Relaxed surfaces of CuAu5In (P21/m)

Miller indices refer to the conventional cell with roughly a = 7.7 Å, b = 4.8 Å, c = 7.7 Å, beta = 120.0°. A slab's termination, or an adsorbate's site, needn't be the most stable one. Unless it was free, the lattice is the bulk crystal's, which may come from another functional.

A (010) slab (30 Au, 6 Cu and 6 In atoms), relaxed in r2SCAN:
42
Lattice="7.5874 0 0 3.8214 6.7058 0 0 0 26.1841" pbc="T T F"
In 3.271 5.127 6.87
Au 1.655 0.41 7.088
Au 6.421 1.308 7.086
Au 8.7 3.214 7.15
Au 5.939 4.15 7.174
Au 8.11 6.048 7.183
Cu 3.822 2.171 7.397
In 8.118 1.638 9.484
Au 2.73 3.514 9.54
Au 9.791 6.295 9.524
Au 3.31 0.677 9.573
Au 5.443 2.593 9.559
Cu 7.577 4.552 9.554
Au 4.977 5.47 9.55
Au 1.655 0.425 11.92
Au 6.4 1.251 11.907
Cu 3.837 2.164 11.912
Au 8.681 3.214 11.894
Au 5.979 4.129 11.914
In 3.293 5.053 11.911
Au 8.096 6.014 11.904
Au 3.313 0.692 14.28
In 8.116 1.653 14.274
Au 5.43 2.576 14.27
Au 2.728 3.492 14.29
Cu 7.572 4.542 14.272
Au 5.009 5.455 14.277
Au 9.753 6.281 14.264
Au 6.432 1.236 16.634
Cu 3.832 2.154 16.631
Au 8.679 3.192 16.644
Au 5.966 4.113 16.625
Au 8.099 6.029 16.611
Au 1.618 0.411 16.66
In 3.291 5.068 16.701
Cu 7.587 4.535 18.788
Au 3.299 0.658 19.001
Au 5.47 2.556 19.01
Au 2.709 3.492 19.034
Au 4.988 5.398 19.098
Au 9.754 6.296 19.096
In 8.138 1.579 19.315

A (102) slab (50 Au, 10 Cu and 10 In atoms), relaxed in r2SCAN:
70
Lattice="4.7377 0 0 0 20.2937 0 0 0 25.3158" pbc="T T F"
In 1.184 18.83 7.126
Au 3.553 0.075 7.211
In 3.553 14.405 7.204
Au 3.553 3.038 7.34
Au 3.553 11.408 7.346
Au 3.553 17.305 7.374
Au 1.184 1.6 7.467
Au 3.553 5.783 7.509
Cu 3.553 8.638 7.688
Au 1.184 7.186 7.919
Au 1.184 9.98 7.895
Au 1.184 15.846 7.866
Cu 1.184 4.35 8.033
Au 1.184 12.854 7.95
In 3.553 1.451 9.693
Au 3.553 18.877 9.716
Au 3.553 13.067 9.762
Cu 3.553 16.037 9.795
Au 3.553 7.281 9.93
Au 3.553 10.192 9.857
Au 3.553 4.287 9.967
Au 1.184 17.409 10.318
Au 1.184 14.532 10.389
Au 1.184 2.835 10.519
Cu 1.184 11.589 10.463
In 1.184 5.773 10.576
Au 1.184 8.788 10.615
Au 1.184 20.239 10.559
Au 3.553 14.684 12.113
Au 3.553 11.656 12.243
Au 3.553 17.568 12.184
Au 3.553 0.098 12.277
Cu 3.553 2.973 12.376
Au 3.553 5.75 12.419
In 3.553 8.76 12.415
In 1.184 13.139 12.901
Au 1.184 16.149 12.897
Cu 1.184 18.926 12.94
Au 1.184 1.507 13.039
Au 1.184 4.331 13.132
Au 1.184 10.243 13.073
Au 1.184 7.215 13.203
Au 3.553 13.111 14.701
In 3.553 16.126 14.74
Au 3.553 1.66 14.756
Au 3.553 19.064 14.796
Au 3.553 7.367 14.927
Cu 3.553 10.31 14.853
Au 3.553 4.49 14.997
Au 1.184 17.612 15.348
Au 1.184 14.618 15.385
Cu 1.184 5.862 15.521
Au 1.184 11.707 15.458
In 1.184 0.155 15.622
Au 1.184 3.022 15.6
Au 1.184 8.832 15.554
Cu 3.553 17.549 17.283
Au 3.553 9.045 17.366
Au 3.553 11.919 17.421
Au 3.553 14.713 17.397
Au 3.553 6.053 17.45
Cu 1.184 13.262 17.628
Au 3.553 0.006 17.849
Au 1.184 16.116 17.807
Au 1.184 4.594 17.942
Au 1.184 10.491 17.97
Au 1.184 18.861 17.976
Au 1.184 1.53 18.105
In 1.184 7.494 18.111
In 3.553 3.069 18.19

A (10-2) slab (30 Au, 6 Cu and 6 In atoms), relaxed in r2SCAN:
42
Lattice="4.7377 0 0 0 13.4117 0 0 0 25.7598" pbc="T T F"
Au 1.184 0.901 7.662
In 3.553 5.038 7.686
Cu 3.553 2.172 7.794
Au 3.553 12.997 7.899
Au 1.184 3.562 8.198
Au 1.184 11.649 8.303
Au 3.553 7.688 8.549
Au 1.184 6.21 8.934
Au 3.553 10.4 8.858
Au 1.184 9.057 9.375
Au 3.553 3.285 10.109
In 1.184 1.591 10.302
Au 3.553 6.003 10.812
Cu 1.184 4.602 11.137
Cu 3.553 8.785 11.13
In 3.553 11.724 11.25
Au 1.184 7.353 11.634
Au 3.553 1.14 11.978
Au 1.184 10.129 12.072
Au 1.184 12.915 12.214
Au 3.553 4.056 12.804
Au 1.184 2.572 12.956
Au 3.553 7.125 13.546
Au 3.553 9.91 13.688
Au 1.184 5.488 13.782
Au 3.553 12.686 14.126
In 1.184 8.315 14.51
Cu 3.553 2.026 14.622
Cu 1.184 11.254 14.63
Au 1.184 0.625 14.947
In 3.553 5.037 15.457
Au 1.184 3.343 15.65
Au 3.553 10.983 16.385
Au 3.553 0.417 16.826
Au 1.184 9.639 16.902
Au 1.184 12.352 17.211
Au 3.553 8.39 17.456
Au 3.553 3.066 17.562
Au 1.184 7.042 17.861
Cu 1.184 4.456 17.965
In 1.184 1.589 18.073
Au 3.553 5.726 18.098

A (001) slab (20 Au, 4 Cu and 4 In atoms), relaxed in r2SCAN with the first 11 atoms held:
28
Lattice="4.7377 0 0 0 7.7182 0 0 0 26.9263" pbc="T T F"
Au 1.184 1.159 11.301
Au 3.553 4.384 11.899
In 1.184 6.016 12.165
In 3.553 1.703 12.898
Au 1.184 3.334 13.164
Au 3.553 6.559 13.762
Au 1.184 0.499 14.187
Cu 3.553 3.952 14.785
Au 1.184 5.481 15.066
Au 3.553 1.174 15.693
Au 1.184 2.788 15.963
Au 3.553 2.871 7.454
Au 1.184 4.299 7.904
Au 1.184 1.62 8.346
Cu 3.553 0.38 8.425
Au 3.553 5.536 8.402
Au 1.184 6.749 9.211
Au 3.553 2.337 10.131
Cu 1.184 3.756 10.498
Au 3.553 7.1 10.881
Au 3.553 6.16 16.585
Cu 1.184 7.643 16.765
Au 3.553 3.46 17.519
Au 1.184 4.934 18.049
Au 3.553 0.765 18.468
In 1.184 2.278 18.887
Au 1.184 7.307 19.44
In 3.553 5.778 19.519

A (10-1) slab (20 Au, 4 Cu and 4 In atoms), relaxed in r2SCAN with the first 11 atoms held:
28
Lattice="4.7377 0 0 0 7.6909 0 0 0 26.9229" pbc="T T F"
In 1.184 4.907 11.245
Au 3.553 0.401 11.893
Au 1.184 2.04 12.091
Au 3.553 5.391 12.94
Au 1.184 7.03 13.137
In 3.553 2.524 13.786
Au 1.184 4.173 14.142
Cu 3.553 7.439 14.742
Au 1.184 1.456 15.047
Au 3.553 4.735 15.738
Au 1.184 6.411 15.908
In 3.553 6.369 7.182
Au 1.184 0.091 7.757
Au 1.184 5.048 8.131
Cu 3.553 3.744 8.425
Au 3.553 1.016 8.999
Au 1.184 2.541 9.131
Au 3.553 5.979 10.034
Cu 1.184 7.656 10.41
Au 3.553 3.195 10.952
Au 3.553 1.926 16.5
Cu 1.184 3.61 16.767
Au 3.553 6.872 17.66
In 1.184 0.65 18.052
Au 3.553 4.2 18.597
Au 1.184 5.606 18.613
Au 3.553 1.523 19.303
Au 1.184 2.99 19.427

A (20-1) slab (30 Au, 6 Cu and 6 In atoms), relaxed in r2SCAN with the first 16 atoms held:
42
Lattice="4.7377 0 0 0 13.1859 0 0 0 25.977" pbc="T T F"
Au 1.184 12.502 11.029
Au 3.553 8.195 11.09
Cu 1.184 2.194 11.505
Cu 3.553 10.872 11.621
Au 1.184 4.871 12.036
Au 3.553 0.564 12.097
Au 3.553 3.354 12.688
Au 1.184 7.745 12.741
Au 1.184 10.567 13.145
In 3.553 6.14 13.26
In 1.184 0.273 13.725
Au 3.553 9.032 13.84
Au 3.553 11.854 14.244
Au 1.184 3.059 14.297
Au 3.553 1.542 14.948
Au 1.184 5.849 14.887
Au 1.184 6.324 7.34
Au 3.553 7.741 7.512
Cu 1.184 8.958 7.939
Cu 3.553 5.16 7.981
Au 1.184 11.617 8.306
In 3.553 13.095 8.471
Au 3.553 10.171 8.831
Au 1.184 1.287 8.969
Au 1.184 4.07 9.049
Au 3.553 2.553 9.84
In 1.184 6.923 9.958
Au 3.553 5.325 10.503
Au 1.184 9.724 10.467
Cu 1.184 8.704 15.206
Cu 3.553 4.276 15.461
Au 3.553 7.092 15.858
Au 1.184 11.403 16.007
Au 3.553 9.969 16.609
Au 1.184 1.012 16.802
Au 1.184 3.936 17.022
In 3.553 12.723 17.188
Au 3.553 2.392 17.575
Au 1.184 9.035 17.764
Au 3.553 5.07 18.059
Au 3.553 7.848 18.549
In 1.184 6.343 18.707

A (101) slab (30 Au, 6 Cu and 6 In atoms), relaxed in r2SCAN with the first 16 atoms held:
42
Lattice="4.7377 0 0 0 13.2337 0 0 0 25.7188" pbc="T T F"
Cu 1.184 4.388 10.859
Cu 3.553 8.846 11.015
Au 3.553 11.616 11.426
Au 1.184 7.249 11.456
Au 1.184 10.031 12.02
In 3.553 1.294 12.103
Au 3.553 4.116 12.572
Au 1.184 12.842 12.62
Au 1.184 2.576 13.146
Au 3.553 7.084 13.098
In 1.184 5.399 13.616
Au 3.553 9.895 13.699
Au 1.184 8.311 14.292
Au 3.553 12.677 14.263
Cu 1.184 11.08 14.704
Cu 3.553 2.305 14.859
Cu 3.553 2.247 7.596
Au 3.553 4.95 7.733
Au 1.184 0.869 7.784
Au 1.184 3.534 8.008
In 3.553 7.751 8.044
Au 1.184 6.204 8.681
Au 3.553 10.405 8.802
Au 3.553 0.057 9.031
Au 1.184 8.965 9.221
In 1.184 11.79 9.464
Au 3.553 3.178 9.97
Au 1.184 1.61 10.501
Au 3.553 6.028 10.459
Au 3.553 5.083 15.218
Au 1.184 0.664 15.259
Au 1.184 3.514 15.749
In 3.553 8.136 16.255
Au 3.553 10.961 16.498
Au 1.184 6.635 16.688
Au 1.184 9.522 16.917
Au 3.553 0.488 17.038
Au 3.553 3.158 17.711
In 1.184 12.175 17.674
Au 3.553 5.823 17.935
Au 1.184 1.742 17.985
Cu 1.184 4.445 18.123
